Relaxed structures from a DFT study of CH3C(C)CH2 adsorbed on Ru(10-15)

They can include metastable forms and reference structures, such as a clean host or a free molecule. Learned potentials proposed many of the starting structures, and made any amorphous part.

A slab (C4H5Ru80), relaxed in rev-vdW-DF2 with the first 40 atoms held:
89
Lattice="12.5651 0 0 -1.1695 10.7792 0 0 0 22.5" pbc="T T F"
Ru 6.883 0.747 6
Ru 6.591 3.442 6
Ru 6.299 6.136 6
Ru 6.006 8.831 6
Ru 0.308 0.034 6.134
Ru 0.016 2.728 6.134
Ru -0.276 5.423 6.134
Ru -0.569 8.118 6.134
Ru 4.544 1.856 6.804
Ru 4.252 4.551 6.804
Ru 3.96 7.246 6.804
Ru 3.667 9.941 6.804
Ru 10.535 1.143 6.937
Ru 10.242 3.838 6.937
Ru 9.95 6.533 6.937
Ru 9.657 9.227 6.937
Ru 2.498 0.271 7.607
Ru 2.205 2.966 7.607
Ru 1.913 5.661 7.607
Ru 1.621 8.355 7.607
Ru 8.196 2.252 7.741
Ru 7.903 4.947 7.741
Ru 7.611 7.642 7.741
Ru 7.318 10.337 7.741
Ru 0.159 1.381 8.411
Ru -0.134 4.075 8.411
Ru -0.426 6.77 8.411
Ru -0.718 9.465 8.411
Ru 6.149 0.667 8.544
Ru 5.857 3.362 8.544
Ru 5.564 6.057 8.544
Ru 5.272 8.752 8.544
Ru 10.385 2.49 9.214
Ru 10.092 5.185 9.214
Ru 9.8 7.88 9.214
Ru 9.508 10.574 9.214
Ru 3.81 1.777 9.348
Ru 3.518 4.471 9.348
Ru 3.225 7.166 9.348
Ru 2.933 9.861 9.348
Ru 8.331 0.911 10
Ru 8.061 3.591 10.021
Ru 7.761 6.293 10.007
Ru 7.473 8.989 10.022
Ru 1.767 0.187 10.113
Ru 1.477 2.891 10.107
Ru 1.182 5.584 10.113
Ru 0.889 8.279 10.12
Ru 6.001 2.014 10.795
Ru 5.702 4.718 10.795
Ru 5.409 7.395 10.798
Ru 5.13 10.104 10.798
Ru 11.674 3.99 10.943
Ru 11.382 6.687 10.934
Ru 11.087 9.394 10.941
Ru 11.997 1.298 10.952
Ru 3.925 0.423 11.64
Ru 3.638 3.13 11.641
Ru 3.346 5.821 11.636
Ru 3.051 8.505 11.64
Ru 9.333 5.094 11.739
Ru 9.04 7.785 11.737
Ru 8.777 10.444 11.737
Ru 9.654 2.427 11.807
Ru 1.634 1.545 12.313
Ru 1.295 4.228 12.323
Ru 0.982 6.932 12.324
Ru 0.687 9.628 12.344
Ru 7.228 3.545 12.478
Ru 6.969 6.207 12.472
Ru 6.653 8.868 12.473
Ru 7.496 0.806 12.586
Ru 12.228 0.013 13.147
Ru 11.991 2.683 13.115
Ru 11.601 5.359 13.084
Ru 11.3 8.03 13.082
C 9.379 0.975 13.239
Ru 5.306 1.942 13.232
Ru 5.017 4.636 13.234
Ru 4.726 7.322 13.235
Ru 4.419 10.014 13.232
C 10.169 0.479 14.341
H 7.896 9.419 14.713
C 11.33 1.24 14.756
H 11.133 2.379 14.819
C 8.469 10.186 15.261
H 11.822 0.945 15.691
H 9.286 9.686 15.802
H 7.791 10.646 16.002

A slab (C4H5Ru80), relaxed in rev-vdW-DF2 with the first 40 atoms held:
89
Lattice="12.5651 0 0 -1.1695 10.7792 0 0 0 22.5" pbc="T T F"
Ru 6.883 0.747 6
Ru 6.591 3.442 6
Ru 6.299 6.136 6
Ru 6.006 8.831 6
Ru 0.308 0.034 6.134
Ru 0.016 2.728 6.134
Ru -0.276 5.423 6.134
Ru -0.569 8.118 6.134
Ru 4.544 1.856 6.804
Ru 4.252 4.551 6.804
Ru 3.96 7.246 6.804
Ru 3.667 9.941 6.804
Ru 10.535 1.143 6.937
Ru 10.242 3.838 6.937
Ru 9.95 6.533 6.937
Ru 9.657 9.227 6.937
Ru 2.498 0.271 7.607
Ru 2.205 2.966 7.607
Ru 1.913 5.661 7.607
Ru 1.621 8.355 7.607
Ru 8.196 2.252 7.741
Ru 7.903 4.947 7.741
Ru 7.611 7.642 7.741
Ru 7.318 10.337 7.741
Ru 0.159 1.381 8.411
Ru -0.134 4.075 8.411
Ru -0.426 6.77 8.411
Ru -0.718 9.465 8.411
Ru 6.149 0.667 8.544
Ru 5.857 3.362 8.544
Ru 5.564 6.057 8.544
Ru 5.272 8.752 8.544
Ru 10.385 2.49 9.214
Ru 10.092 5.185 9.214
Ru 9.8 7.88 9.214
Ru 9.508 10.574 9.214
Ru 3.81 1.777 9.348
Ru 3.518 4.471 9.348
Ru 3.225 7.166 9.348
Ru 2.933 9.861 9.348
Ru 8.343 0.904 10.012
Ru 8.056 3.599 10.007
Ru 7.754 6.289 10.009
Ru 7.45 8.99 9.997
Ru 1.765 0.186 10.121
Ru 1.477 2.887 10.114
Ru 1.184 5.581 10.116
Ru 0.892 8.277 10.117
Ru 5.995 2.02 10.796
Ru 5.701 4.701 10.798
Ru 5.423 7.414 10.805
Ru 5.132 10.094 10.805
Ru 11.974 1.29 10.947
Ru 11.675 3.996 10.938
Ru 11.384 6.7 10.95
Ru 11.127 9.385 10.94
Ru 3.927 0.428 11.649
Ru 3.641 3.125 11.637
Ru 3.349 5.811 11.645
Ru 3.054 8.51 11.642
Ru 9.628 2.405 11.742
Ru 9.333 5.105 11.732
Ru 9.062 7.747 11.717
Ru 8.771 10.546 11.742
Ru 1.581 1.542 12.338
Ru 1.287 4.231 12.324
Ru 0.999 6.922 12.335
Ru 0.713 9.604 12.344
Ru 7.527 0.852 12.477
Ru 7.266 3.515 12.473
Ru 6.947 6.174 12.475
Ru 6.672 8.9 12.6
Ru 11.887 2.678 13.087
Ru 11.625 5.337 13.086
Ru 11.288 8.028 13.149
Ru 11.078 10.77 13.13
Ru 5.312 1.941 13.232
Ru 5.025 4.631 13.238
Ru 4.734 7.327 13.235
C 8.624 9.1 13.186
Ru 4.443 10.026 13.235
C 9.543 9.186 14.319
H 10.246 0.474 14.817
H 10.738 7.228 14.774
C 9.879 10.505 14.851
H 9.022 7.258 15.132
C 9.871 7.957 15.128
H 10.462 10.517 15.78
H 10.189 8.214 16.146

A slab (C4H5Ru80), relaxed in rev-vdW-DF2 with the first 40 atoms held:
89
Lattice="12.5651 0 0 -1.1695 10.7792 0 0 0 22.5" pbc="T T F"
Ru 6.883 0.747 6
Ru 6.591 3.442 6
Ru 6.299 6.136 6
Ru 6.006 8.831 6
Ru 0.308 0.034 6.134
Ru 0.016 2.728 6.134
Ru -0.276 5.423 6.134
Ru -0.569 8.118 6.134
Ru 4.544 1.856 6.804
Ru 4.252 4.551 6.804
Ru 3.96 7.246 6.804
Ru 3.667 9.941 6.804
Ru 10.535 1.143 6.937
Ru 10.242 3.838 6.937
Ru 9.95 6.533 6.937
Ru 9.657 9.227 6.937
Ru 2.498 0.271 7.607
Ru 2.205 2.966 7.607
Ru 1.913 5.661 7.607
Ru 1.621 8.355 7.607
Ru 8.196 2.252 7.741
Ru 7.903 4.947 7.741
Ru 7.611 7.642 7.741
Ru 7.318 10.337 7.741
Ru 0.159 1.381 8.411
Ru -0.134 4.075 8.411
Ru -0.426 6.77 8.411
Ru -0.718 9.465 8.411
Ru 6.149 0.667 8.544
Ru 5.857 3.362 8.544
Ru 5.564 6.057 8.544
Ru 5.272 8.752 8.544
Ru 10.385 2.49 9.214
Ru 10.092 5.185 9.214
Ru 9.8 7.88 9.214
Ru 9.508 10.574 9.214
Ru 3.81 1.777 9.348
Ru 3.518 4.471 9.348
Ru 3.225 7.166 9.348
Ru 2.933 9.861 9.348
Ru 8.342 0.907 10.012
Ru 8.035 3.597 9.997
Ru 7.752 6.3 10.01
Ru 7.471 8.993 10.007
Ru 1.773 0.191 10.115
Ru 1.472 2.891 10.123
Ru 1.184 5.579 10.116
Ru 0.888 8.276 10.115
Ru 6.01 2.024 10.805
Ru 5.717 4.701 10.805
Ru 5.406 7.411 10.797
Ru 5.119 10.092 10.799
Ru 11.971 1.308 10.947
Ru 11.711 3.999 10.94
Ru 11.388 6.677 10.949
Ru 11.091 9.379 10.938
Ru 3.938 0.423 11.644
Ru 3.633 3.118 11.644
Ru 3.347 5.819 11.646
Ru 3.052 8.512 11.639
Ru 9.659 2.36 11.742
Ru 9.344 5.155 11.716
Ru 9.042 7.795 11.732
Ru 8.75 10.495 11.741
Ru 1.583 1.523 12.338
Ru 1.294 4.246 12.344
Ru 1.001 6.923 12.334
Ru 0.701 9.62 12.324
Ru 7.535 0.785 12.479
Ru 6.939 6.241 12.476
Ru 6.681 8.906 12.471
Ru 7.255 3.521 12.599
Ru 11.963 2.635 13.13
Ru 11.577 5.359 13.149
Ru 11.329 8.059 13.086
Ru 11.016 10.714 13.087
Ru 5.32 1.94 13.234
C 9.205 3.741 13.185
Ru 5.025 4.639 13.234
Ru 4.728 7.335 13.235
Ru 4.44 10.022 13.237
C 10.123 3.85 14.318
H 10.107 1.731 14.811
C 10.732 2.632 14.847
H 10.863 6.026 14.766
C 10.184 5.12 15.126
H 9.201 5.616 15.139
H 11.303 2.744 15.778
H 10.562 4.938 16.141

A slab (C4H5Ru80), relaxed in rev-vdW-DF2 with the first 40 atoms held:
89
Lattice="12.5651 0 0 -1.1695 10.7792 0 0 0 22.5" pbc="T T F"
Ru 6.883 0.747 6
Ru 6.591 3.442 6
Ru 6.299 6.136 6
Ru 6.006 8.831 6
Ru 0.308 0.034 6.134
Ru 0.016 2.728 6.134
Ru -0.276 5.423 6.134
Ru -0.569 8.118 6.134
Ru 4.544 1.856 6.804
Ru 4.252 4.551 6.804
Ru 3.96 7.246 6.804
Ru 3.667 9.941 6.804
Ru 10.535 1.143 6.937
Ru 10.242 3.838 6.937
Ru 9.95 6.533 6.937
Ru 9.657 9.227 6.937
Ru 2.498 0.271 7.607
Ru 2.205 2.966 7.607
Ru 1.913 5.661 7.607
Ru 1.621 8.355 7.607
Ru 8.196 2.252 7.741
Ru 7.903 4.947 7.741
Ru 7.611 7.642 7.741
Ru 7.318 10.337 7.741
Ru 0.159 1.381 8.411
Ru -0.134 4.075 8.411
Ru -0.426 6.77 8.411
Ru -0.718 9.465 8.411
Ru 6.149 0.667 8.544
Ru 5.857 3.362 8.544
Ru 5.564 6.057 8.544
Ru 5.272 8.752 8.544
Ru 10.385 2.49 9.214
Ru 10.092 5.185 9.214
Ru 9.8 7.88 9.214
Ru 9.508 10.574 9.214
Ru 3.81 1.777 9.348
Ru 3.518 4.471 9.348
Ru 3.225 7.166 9.348
Ru 2.933 9.861 9.348
Ru 8.348 0.907 10.009
Ru 8.056 3.602 10.002
Ru 7.768 6.296 10.005
Ru 7.47 8.99 10.009
Ru 1.761 0.188 10.112
Ru 1.483 2.883 10.118
Ru 1.187 5.581 10.113
Ru 0.883 8.275 10.11
Ru 5.989 2.012 10.808
Ru 5.709 4.711 10.793
Ru 5.417 7.41 10.796
Ru 5.117 10.101 10.795
Ru 11.966 1.294 10.933
Ru 11.675 3.995 10.933
Ru 11.377 6.691 10.933
Ru 11.066 9.378 10.897
Ru 3.05 8.5 11.649
Ru 3.951 0.428 11.692
Ru 9.626 2.42 11.738
Ru 3.645 3.108 11.655
Ru 9.346 5.104 11.735
Ru 3.339 5.815 11.656
Ru 9.045 7.794 11.749
Ru 8.744 10.493 11.749
Ru 1.546 1.566 12.332
Ru 1.288 4.227 12.322
Ru 0.983 6.897 12.325
Ru 0.715 9.591 12.381
Ru 7.603 0.835 12.462
Ru 7.265 3.51 12.466
Ru 6.965 6.218 12.466
Ru 6.672 8.907 12.479
Ru 11.883 2.652 13.079
Ru 11.606 5.352 13.079
Ru 11.304 8.047 13.068
Ru 10.982 10.732 13.067
Ru 5.041 4.644 13.228
Ru 4.764 7.301 13.233
Ru 5.368 2.012 13.291
Ru 4.513 10.004 13.337
C 2.283 10.162 13.411
C 2.855 10.179 14.716
H 4.383 1.545 14.918
C 4.916 0.526 14.978
H 2.201 8.21 15.292
C 2.493 9.161 15.761
H 5.503 0.491 15.903
H 1.632 9.524 16.349
H 3.329 8.985 16.453

A slab (C4H5Ru80), relaxed in rev-vdW-DF2 with the first 40 atoms held:
89
Lattice="12.5651 0 0 -1.1695 10.7792 0 0 0 22.5" pbc="T T F"
Ru 6.883 0.747 6
Ru 6.591 3.442 6
Ru 6.299 6.136 6
Ru 6.006 8.831 6
Ru 0.308 0.034 6.134
Ru 0.016 2.728 6.134
Ru -0.276 5.423 6.134
Ru -0.569 8.118 6.134
Ru 4.544 1.856 6.804
Ru 4.252 4.551 6.804
Ru 3.96 7.246 6.804
Ru 3.667 9.941 6.804
Ru 10.535 1.143 6.937
Ru 10.242 3.838 6.937
Ru 9.95 6.533 6.937
Ru 9.657 9.227 6.937
Ru 2.498 0.271 7.607
Ru 2.205 2.966 7.607
Ru 1.913 5.661 7.607
Ru 1.621 8.355 7.607
Ru 8.196 2.252 7.741
Ru 7.903 4.947 7.741
Ru 7.611 7.642 7.741
Ru 7.318 10.337 7.741
Ru 0.159 1.381 8.411
Ru -0.134 4.075 8.411
Ru -0.426 6.77 8.411
Ru -0.718 9.465 8.411
Ru 6.149 0.667 8.544
Ru 5.857 3.362 8.544
Ru 5.564 6.057 8.544
Ru 5.272 8.752 8.544
Ru 10.385 2.49 9.214
Ru 10.092 5.185 9.214
Ru 9.8 7.88 9.214
Ru 9.508 10.574 9.214
Ru 3.81 1.777 9.348
Ru 3.518 4.471 9.348
Ru 3.225 7.166 9.348
Ru 2.933 9.861 9.348
Ru 8.337 0.901 10.004
Ru 8.031 3.593 10.006
Ru 7.756 6.297 10.011
Ru 7.474 8.989 10.009
Ru 1.768 0.189 10.112
Ru 1.477 2.884 10.123
Ru 1.186 5.583 10.121
Ru 0.889 8.28 10.112
Ru 5.996 2.014 10.8
Ru 5.709 4.704 10.793
Ru 5.417 7.411 10.81
Ru 5.128 10.091 10.804
Ru 11.971 1.312 10.946
Ru 11.701 3.998 10.915
Ru 11.394 6.684 10.944
Ru 11.087 9.384 10.942
Ru 3.633 3.12 11.637
Ru 3.048 8.501 11.647
Ru 3.925 0.431 11.655
Ru 9.651 2.402 11.72
Ru 9.374 5.119 11.697
Ru 3.339 5.811 11.656
Ru 9.048 7.795 11.734
Ru 8.746 10.496 11.742
Ru 1.598 1.518 12.328
Ru 1.272 4.228 12.34
Ru 1.016 6.942 12.326
Ru 0.694 9.621 12.327
Ru 7.527 0.797 12.472
Ru 6.956 6.205 12.49
Ru 6.684 8.911 12.474
Ru 7.292 3.523 12.622
Ru 11.82 2.687 13.098
Ru 11.544 5.32 13.099
Ru 11.323 8.039 13.085
Ru 11.025 10.75 13.084
Ru 5.301 1.917 13.236
Ru 4.977 4.634 13.231
Ru 4.718 7.338 13.238
Ru 4.43 10.021 13.232
C 9.956 3.842 13.331
C 8.842 3.648 14.271
H 8.159 5.724 14.291
C 7.83 4.668 14.442
H 9.369 1.633 14.886
C 8.929 2.549 15.308
H 7.15 4.557 15.293
H 7.941 2.306 15.725
H 9.578 2.89 16.135
